Relaxed structures: Fm-3m KH(110) on I-42d CuGaS2(101)

4 cells of KH(110) on 3 of CuGaS2(101), with [1-11] along [1-3-1]; the film is strained by +4.3% and +0.1% in the plane and −0.4% along its normal. The learned potential PET-MAD placed the film on the substrate, for up to three pairs of terminations. DFT then relaxed up to 6 Å on each side of the interface, with the rest of the substrate held and the rest of the film rigid, and the same atoms of each slab alone.

The interface (30 Cu, 30 Ga, 40 H, 40 K and 60 S atoms), relaxed in r2SCAN+rVV10:
200
Lattice="7.9583 5.8653 0 -7.9583 5.8653 0 0 0 56" pbc="T T F"
S -1.647 1.563 7
S -4.299 7.428 7
S 1.006 7.428 7
Cu -0.073 0.267 7.554
Cu -2.726 6.132 7.554
Cu 2.58 6.132 7.554
Cu -0.305 2.854 8.206
Cu -2.958 8.719 8.206
Cu 2.348 8.719 8.206
S -6.537 4.95 8.506
S -1.231 4.95 8.506
S 4.074 4.95 8.506
Ga -5.22 6.821 8.957
Ga 0.085 6.821 8.957
Ga 5.391 6.821 8.957
S 1.361 2.685 9.663
S -1.292 8.55 9.663
S 4.013 8.55 9.663
Ga -2.66 4.486 10.252
Ga 2.645 4.486 10.252
Ga -0.008 10.351 10.252
S -3.987 6.245 10.836
S 1.318 6.245 10.836
S 6.624 6.245 10.836
Cu 0.001 2.138 11.414
Cu -2.652 8.004 11.414
Cu 2.654 8.004 11.414
S -1.324 3.899 12.013
S 3.982 3.899 12.013
S 1.329 9.764 12.013
Cu -5.306 5.665 12.605
Cu 0 5.665 12.605
Cu 5.306 5.665 12.605
S 1.326 1.565 13.194
S -1.326 7.43 13.194
S 3.979 7.43 13.194
Ga -2.653 3.332 13.787
Ga 2.653 3.332 13.787
Ga 0 9.197 13.787
S -3.982 5.098 14.379
S 1.324 5.098 14.379
S 6.629 5.098 14.379
Ga 0 0.999 14.97
Ga -2.653 6.865 14.97
Ga 2.653 6.865 14.97
S -1.326 2.767 15.564
S -3.979 8.632 15.564
S 1.326 8.632 15.564
Cu -5.306 4.532 16.154
Cu 0 4.532 16.154
Cu 5.306 4.532 16.154
S -6.629 6.298 16.745
S -1.324 6.298 16.745
S 3.982 6.298 16.745
Cu -2.653 2.199 17.336
Cu 2.653 2.199 17.336
Cu 0 8.065 17.336
S -3.979 3.964 17.926
S 1.326 3.964 17.926
S -1.326 9.83 17.926
Ga -2.653 5.732 18.519
Ga 2.653 5.732 18.519
Ga 0 11.597 18.519
S -1.329 1.633 19.111
S -3.982 7.498 19.111
S 1.324 7.498 19.111
Ga 0 3.399 19.702
Ga -2.653 9.264 19.702
Ga 2.653 9.264 19.702
S -6.632 5.166 20.296
S -1.326 5.166 20.296
S 3.979 5.166 20.296
Cu -5.306 6.931 20.885
Cu 0 6.932 20.885
Cu 5.306 6.931 20.885
S 1.329 2.832 21.477
S -1.324 8.698 21.477
S 3.982 8.698 21.477
Cu -2.653 4.599 22.068
Cu 2.653 4.599 22.068
Cu 0 10.464 22.068
S -3.979 6.364 22.658
S 1.326 6.364 22.658
S 6.632 6.364 22.658
Ga 0 2.266 23.251
Ga -2.653 8.131 23.251
Ga 2.653 8.131 23.251
S -1.329 4.032 23.843
S 3.977 4.032 23.843
S 1.324 9.898 23.843
Ga 0.02 5.775 24.442
Ga 5.305 5.796 24.41
Ga -5.295 5.803 24.453
S 1.317 1.696 25.019
S -1.312 7.555 25.024
S 3.999 7.565 25.013
Cu 2.649 3.443 25.601
Cu -2.678 3.495 25.605
Cu 0.01 9.319 25.7
S 1.346 5.211 26.219
S 6.602 5.238 26.194
S -3.929 5.288 26.222
Cu -0.036 1.138 26.773
Cu 2.761 6.889 26.805
Cu -2.599 7.085 26.891
S 1.55 8.759 27.292
S -1.359 2.905 27.358
S 3.949 2.949 27.397
Ga 0.044 4.584 27.998
Ga -5.228 4.767 28.047
Ga 5.236 4.758 27.989
Ga -0.426 8.425 28.224
S -6.645 6.455 28.506
S -1.243 6.393 28.634
S 3.981 6.501 28.691
Ga -2.614 2.443 29.212
Ga 2.602 2.357 29.173
S -1.281 9.91 29.582
S 1.174 3.987 29.851
S -4.029 4.115 29.852
H -1.755 2.069 30.487
H -4.61 7.827 30.482
K 1.539 6.911 30.881
K -6.884 5.656 31.431
K -2.645 6.735 31.411
K 5.076 5.668 31.609
H 1.005 9.064 31.982
H -2.928 9.125 32.273
K -0.887 3.32 33.181
H -0.898 6.061 33.344
H 3.088 6.328 33.259
H 7.094 6.363 33.334
K 2.91 3.206 33.38
H -4.919 6.211 33.364
K 3.083 9.226 33.408
K -0.873 9.059 33.639
H -2.848 3.294 35.231
K 1.095 6.249 35.238
H 1.007 3.305 35.27
K 5.058 6.217 35.323
K -2.91 6.258 35.312
K -6.896 6.242 35.352
H -2.95 9.184 35.499
H 1.135 9.199 35.461
K -0.914 3.317 37.308
K 3.065 3.316 37.308
H -4.894 6.249 37.308
H -0.914 6.249 37.308
H 3.065 6.249 37.308
H 7.044 6.249 37.308
K -0.915 9.182 37.308
K 3.065 9.182 37.308
H -2.904 3.317 39.289
H 1.075 3.317 39.289
K -6.883 6.249 39.289
K -2.904 6.249 39.289
K 1.075 6.249 39.289
K 5.054 6.249 39.289
H -2.904 9.182 39.289
H 1.075 9.182 39.289
K -0.914 3.317 41.269
K 3.065 3.316 41.269
H -4.894 6.249 41.269
H -0.914 6.249 41.269
H 3.065 6.249 41.269
H 7.044 6.249 41.269
K -0.915 9.182 41.269
K 3.065 9.182 41.269
H -2.904 3.317 43.25
H 1.075 3.317 43.25
K -6.883 6.249 43.25
K -2.904 6.249 43.25
K 1.075 6.249 43.25
K 5.054 6.249 43.25
H -2.904 9.182 43.25
H 1.075 9.182 43.25
K -0.917 3.318 45.206
K 3.062 3.318 45.206
H -4.893 6.25 45.163
H -0.914 6.25 45.163
H 3.065 6.25 45.163
H 7.044 6.25 45.163
K -0.917 9.183 45.206
K 3.062 9.183 45.206
H -2.907 3.319 47.247
H 1.072 3.319 47.247
K -6.878 6.253 47.197
K -2.899 6.253 47.197
K 1.08 6.253 47.197
K 5.06 6.253 47.197
H -2.907 9.184 47.247
H 1.072 9.184 47.247
H -4.892 6.257 48.988
H -0.913 6.257 48.988
H 3.067 6.257 48.988
H 7.046 6.257 48.988
K -0.914 3.319 49.074
K 3.065 3.319 49.074
K -0.914 9.184 49.074
K 3.065 9.184 49.074

The strained slab of Fm-3m KH(110) alone (40 H and 40 K atoms), relaxed in r2SCAN+rVV10:
80
Lattice="7.9583 5.8653 0 -7.9583 5.8653 0 0 0 30.72" pbc="T T F"
H -2.923 3.329 6.649
K -6.89 6.262 6.571
K -2.917 6.261 6.569
K 1.065 6.259 6.568
K 5.042 6.256 6.568
H 1.071 9.201 6.65
H 1.066 3.332 6.652
H -2.923 9.191 6.655
K -0.925 3.33 8.438
K 3.053 3.327 8.445
H -4.908 6.26 8.399
H -0.929 6.261 8.395
H 3.049 6.259 8.396
H 7.029 6.259 8.395
K -0.924 9.195 8.44
K 3.056 9.193 8.443
K -6.894 6.256 10.437
K -2.911 6.266 10.432
K 1.07 6.261 10.434
K 5.045 6.259 10.43
H -2.916 3.327 10.47
H 1.064 3.327 10.472
H -2.914 9.194 10.473
H 1.063 9.19 10.472
K -0.923 3.326 12.387
K 3.056 3.326 12.387
H -4.903 6.258 12.387
H -0.923 6.258 12.387
H 3.056 6.258 12.387
H 7.035 6.258 12.387
K -0.923 9.191 12.387
K 3.056 9.191 12.387
H -2.913 3.326 14.367
H 1.066 3.326 14.367
K -6.892 6.258 14.367
K -2.913 6.258 14.367
K 1.066 6.258 14.367
K 5.045 6.258 14.367
H -2.913 9.191 14.367
H 1.066 9.191 14.367
K -0.923 3.326 16.348
K 3.056 3.326 16.348
H -4.903 6.258 16.348
H -0.923 6.258 16.348
H 3.056 6.258 16.348
H 7.035 6.258 16.348
K -0.923 9.191 16.348
K 3.056 9.191 16.348
H -2.913 3.326 18.328
H 1.066 3.326 18.328
K -6.892 6.258 18.328
K -2.913 6.258 18.328
K 1.066 6.258 18.328
K 5.045 6.258 18.328
H -2.913 9.191 18.328
H 1.066 9.191 18.328
H -4.902 6.259 20.241
H -0.923 6.259 20.241
H 3.056 6.259 20.241
H 7.035 6.259 20.241
K -0.926 3.327 20.284
K 3.053 3.327 20.284
K -0.926 9.192 20.284
K 3.053 9.192 20.284
H -2.916 3.328 22.325
H 1.063 3.328 22.325
K -6.887 6.262 22.276
K -2.908 6.262 22.276
K 1.072 6.262 22.276
K 5.051 6.262 22.276
H -2.916 9.194 22.325
H 1.063 9.194 22.325
H -4.901 6.266 24.066
H -0.921 6.266 24.066
H 3.058 6.266 24.066
H 7.037 6.266 24.066
K -0.923 3.328 24.152
K 3.056 3.328 24.152
K -0.923 9.193 24.152
K 3.056 9.193 24.152

The interface (30 Cu, 30 Ga, 40 H, 40 K and 60 S atoms), relaxed in r2SCAN+rVV10:
200
Lattice="7.9583 5.8653 0 -7.9583 5.8653 0 0 0 56" pbc="T T F"
S -6.631 5.031 6.983
S -1.326 5.031 6.983
S 3.98 5.031 6.983
S 1.266 2.735 7.97
S -1.387 8.601 7.97
S 3.919 8.601 7.97
Ga -5.686 6.636 8.108
Ga -0.381 6.636 8.108
Ga 4.925 6.636 8.108
Ga -2.661 4.394 8.662
Ga 2.645 4.394 8.662
Ga -0.008 10.259 8.662
S -3.904 6.236 9.391
S 1.401 6.236 9.391
S 6.707 6.236 9.391
Cu 0.099 2.175 9.851
Cu -2.554 8.04 9.851
Cu 2.752 8.04 9.851
S -1.339 3.873 10.493
S 3.967 3.873 10.493
S 1.314 9.738 10.493
Cu -5.339 5.646 11.073
Cu -0.033 5.646 11.073
Cu 5.272 5.646 11.073
S 1.327 1.569 11.685
S -1.326 7.435 11.685
S 3.98 7.435 11.685
Ga -2.653 3.332 12.275
Ga 2.653 3.332 12.275
Ga 0 9.197 12.275
S -3.982 5.098 12.866
S 1.324 5.098 12.866
S 6.629 5.098 12.866
Ga 0 0.999 13.458
Ga -2.653 6.865 13.458
Ga 2.653 6.865 13.458
S -1.326 2.767 14.051
S -3.979 8.632 14.051
S 1.326 8.632 14.051
Cu -5.306 4.532 14.641
Cu 0 4.532 14.641
Cu 5.306 4.532 14.641
S -6.629 6.298 15.232
S -1.324 6.298 15.232
S 3.982 6.298 15.232
Cu -2.653 2.199 15.824
Cu 2.653 2.199 15.824
Cu 0 8.065 15.824
S -3.979 3.964 16.413
S 1.326 3.964 16.413
S -1.326 9.83 16.413
Ga -2.653 5.732 17.006
Ga 2.653 5.732 17.006
Ga 0 11.597 17.006
S -1.329 1.633 17.598
S -3.982 7.498 17.598
S 1.324 7.498 17.598
Ga 0 3.399 18.189
Ga -2.653 9.264 18.189
Ga 2.653 9.264 18.189
S -6.632 5.166 18.783
S -1.326 5.166 18.783
S 3.979 5.166 18.783
Cu -5.306 6.931 19.372
Cu 0 6.932 19.372
Cu 5.306 6.931 19.372
S 1.329 2.832 19.964
S -1.324 8.698 19.964
S 3.982 8.698 19.964
Cu -2.653 4.599 20.555
Cu 2.653 4.599 20.555
Cu 0 10.464 20.555
S -3.979 6.364 21.145
S 1.326 6.364 21.145
S 6.632 6.364 21.145
Ga 0 2.266 21.738
Ga -2.653 8.131 21.738
Ga 2.653 8.131 21.738
S -1.329 4.032 22.33
S 3.977 4.032 22.33
S 1.324 9.898 22.33
Ga -5.306 5.798 22.921
Ga 0 5.798 22.921
Ga 5.306 5.799 22.921
S 1.326 1.701 23.515
S -1.326 7.566 23.515
S 3.979 7.566 23.515
Cu -2.653 3.466 24.104
Cu 2.653 3.466 24.104
Cu 0 9.331 24.104
S -3.963 5.236 24.696
S 1.334 5.226 24.686
S 6.657 5.237 24.685
Cu 0.002 1.14 25.306
Cu -2.626 6.987 25.319
Cu 2.656 6.986 25.295
S -3.946 8.785 25.819
S -1.347 2.898 25.866
S 1.336 8.762 25.86
Ga 0.001 4.631 26.447
Ga -5.288 4.635 26.465
Ga 5.356 4.635 26.466
S 4.04 6.424 27.016
S -6.555 6.459 27.018
S -1.244 6.449 27.053
Ga 2.75 2.366 27.63
Ga -2.615 2.343 27.696
Ga 0.137 8.192 27.73
Cu -0.321 0.292 28.32
S 1.275 4.035 28.257
S -4.005 4.093 28.297
Cu 2.309 6.039 28.291
Cu -2.986 6.104 28.341
S -1.273 9.955 28.27
S -1.546 1.699 29.544
S -4.064 7.698 29.45
S 1.271 7.549 29.553
Cu 0.081 3.089 30.01
Cu -2.184 8.704 29.965
Cu 2.933 8.908 30.066
K 3.022 4.779 31.229
K -0.838 5.904 31.255
H -1.364 8.657 31.29
H 0.499 3.634 31.384
H 3.418 9.188 31.508
K -0.712 11.202 31.473
K -4.797 5.948 31.712
H 3.214 2.538 32.389
K -2.61 2.655 33.095
K 1.367 8.478 33.238
H 5.275 5.639 33.274
H -6.832 5.518 33.404
H -2.611 5.578 33.354
H 1.246 5.755 33.357
K -2.686 8.553 33.62
K 1.207 2.783 33.679
H 3.302 8.563 35.23
K -4.69 5.591 35.331
K -0.717 5.625 35.345
K 3.286 5.663 35.277
H -0.632 8.555 35.343
H -0.817 2.661 35.359
K 7.221 5.611 35.388
H 3.261 2.7 35.555
K -2.707 2.687 37.326
K 1.272 2.687 37.326
H -6.686 5.619 37.326
H -2.707 5.619 37.326
H 1.272 5.619 37.326
H 5.251 5.619 37.326
K -2.707 8.552 37.326
K 1.272 8.552 37.326
H -0.717 2.687 39.307
H 3.262 2.687 39.307
K -4.696 5.619 39.307
K -0.717 5.619 39.307
K 3.262 5.619 39.307
K 7.241 5.619 39.307
H -0.717 8.552 39.307
H 3.262 8.552 39.307
K -2.707 2.687 41.287
K 1.272 2.687 41.287
H -6.686 5.619 41.287
H -2.707 5.619 41.287
H 1.272 5.619 41.287
H 5.251 5.619 41.287
K -2.707 8.552 41.287
K 1.272 8.552 41.287
H -0.717 2.687 43.268
H 3.262 2.687 43.268
K -4.696 5.619 43.268
K -0.717 5.619 43.268
K 3.262 5.619 43.268
K 7.241 5.619 43.268
H -0.717 8.552 43.268
H 3.262 8.552 43.268
K -2.71 2.688 45.223
K 1.27 2.688 45.223
H -6.686 5.62 45.181
H -2.706 5.62 45.181
H 1.273 5.62 45.181
H 5.252 5.62 45.181
K -2.71 8.553 45.223
K 1.269 8.553 45.223
K -4.691 5.623 47.215
K -0.712 5.623 47.215
K 3.267 5.623 47.215
K 7.247 5.623 47.215
H -0.72 2.689 47.265
H 3.259 2.689 47.265
H -0.72 8.554 47.265
H 3.259 8.554 47.265
H -6.684 5.627 49.005
H -2.705 5.627 49.005
H 1.274 5.627 49.005
H 5.253 5.627 49.005
K -2.706 2.689 49.092
K 1.273 2.689 49.092
K -2.706 8.554 49.092
K 1.273 8.554 49.092
